Relaxed point defects in Rh8LiSc3Ga4 (Pm-3m)

Each is one defect in a periodic cell, named by the atoms that it adds and removes. Nearby atoms may have rearranged, and its site needn't be the most stable one. Unless it was free, the lattice is the bulk crystal's, which may come from another functional.

One Ga vacancy (Ga15Li4Rh32Sc12), relaxed in r2SCAN:
63
Lattice="6.1125 -6.1125 -6.1125 6.1125 6.1125 -6.1125 6.1125 6.1125 6.1125" pbc="T T T"
Sc 9.169 0 -9.169
Rh 7.624 -1.511 -7.604
Rh 10.734 1.511 -7.624
Li 6.112 0 -6.112
Ga 9.169 0.021 -6.133
Ga 6.133 3.056 -6.092
Sc 9.169 3.056 -6.112
Ga 12.204 3.056 -6.092
Rh 7.538 -1.426 -4.687
Rh 4.621 -4.601 -4.601
Rh 4.621 -1.511 -4.601
Rh 7.624 1.491 -4.601
Rh 10.714 1.491 -4.601
Rh 7.624 4.621 -4.601
Rh 10.714 4.621 -4.601
Rh 13.736 4.601 -4.621
Ga 3.056 -3.056 -3.056
Sc 6.252 -3.056 -3.056
Sc 9.169 -0.139 -3.056
Sc 3.056 0 -3.056
Ga 6.092 0.021 -3.056
Ga 3.056 3.056 -3.056
Sc 6.112 3.056 -3.056
Ga 9.169 3.056 -3.056
Sc 12.225 3.056 -3.056
Ga 6.092 6.092 -3.056
Ga 12.246 6.092 -3.056
Sc 9.169 6.252 -3.056
Rh 4.621 -1.511 -1.511
Rh 1.511 1.511 -1.491
Rh 4.601 1.511 -1.491
Rh 7.624 1.491 -1.511
Rh 10.714 1.491 -1.511
Rh 4.601 4.601 -1.491
Rh 7.624 4.621 -1.511
Rh 10.714 4.621 -1.511
Rh 13.716 7.624 -1.511
Rh 7.538 -1.426 -1.426
Rh 7.538 7.538 -1.426
Rh 10.799 7.538 -1.426
Sc 9.169 9.169 -0.139
Li 0 0 0
Ga 3.056 -0.021 -0.021
Li 6.112 0 0
Ga 9.169 0.021 0.021
Ga 6.133 3.056 -0.021
Sc 9.169 3.056 0
Ga 12.204 3.056 -0.021
Li 6.112 6.112 0
Ga 9.169 6.092 0.021
Sc 3.056 3.056 0.139
Rh 1.426 1.426 1.426
Rh 4.687 1.426 1.426
Rh 4.687 4.687 1.426
Rh 7.604 1.511 1.511
Rh 7.604 4.601 1.511
Rh 7.624 7.624 1.491
Rh 10.714 7.624 1.491
Rh 10.714 10.714 1.491
Sc 5.973 3.056 3.056
Ga 6.133 6.133 3.056
Rh 7.604 4.601 4.601
Rh 4.687 4.687 4.687
